Relaxed crystal structures

Cu2BeGeS4 (I-4), relaxed in r2SCANh:
{"group": "I-4", "cell": {"a": 5.214, "c": 10.07}, "sites": [["Cu", "2a", 0, 0, 0], ["Ge", "2b", 0, 0, 0.5], ["Cu", "2c", 0, 0.5, 0.25], ["Be", "2d", 0, 0.5, 0.75], ["S", "8g", 0.2692, 0.2404, 0.1303]]}

Cu2BeGeS4 (I-42m), relaxed in r2SCANh:
{"group": "I-42m", "cell": {"a": 5.061, "c": 10.699}, "sites": [["Cu", "4d", 0, 0.5, 0.25], ["Be", "2a", 0, 0, 0], ["Ge", "2b", 0, 0, 0.5], ["S", "8i", 0.2408, 0.2408, 0.1187]]}
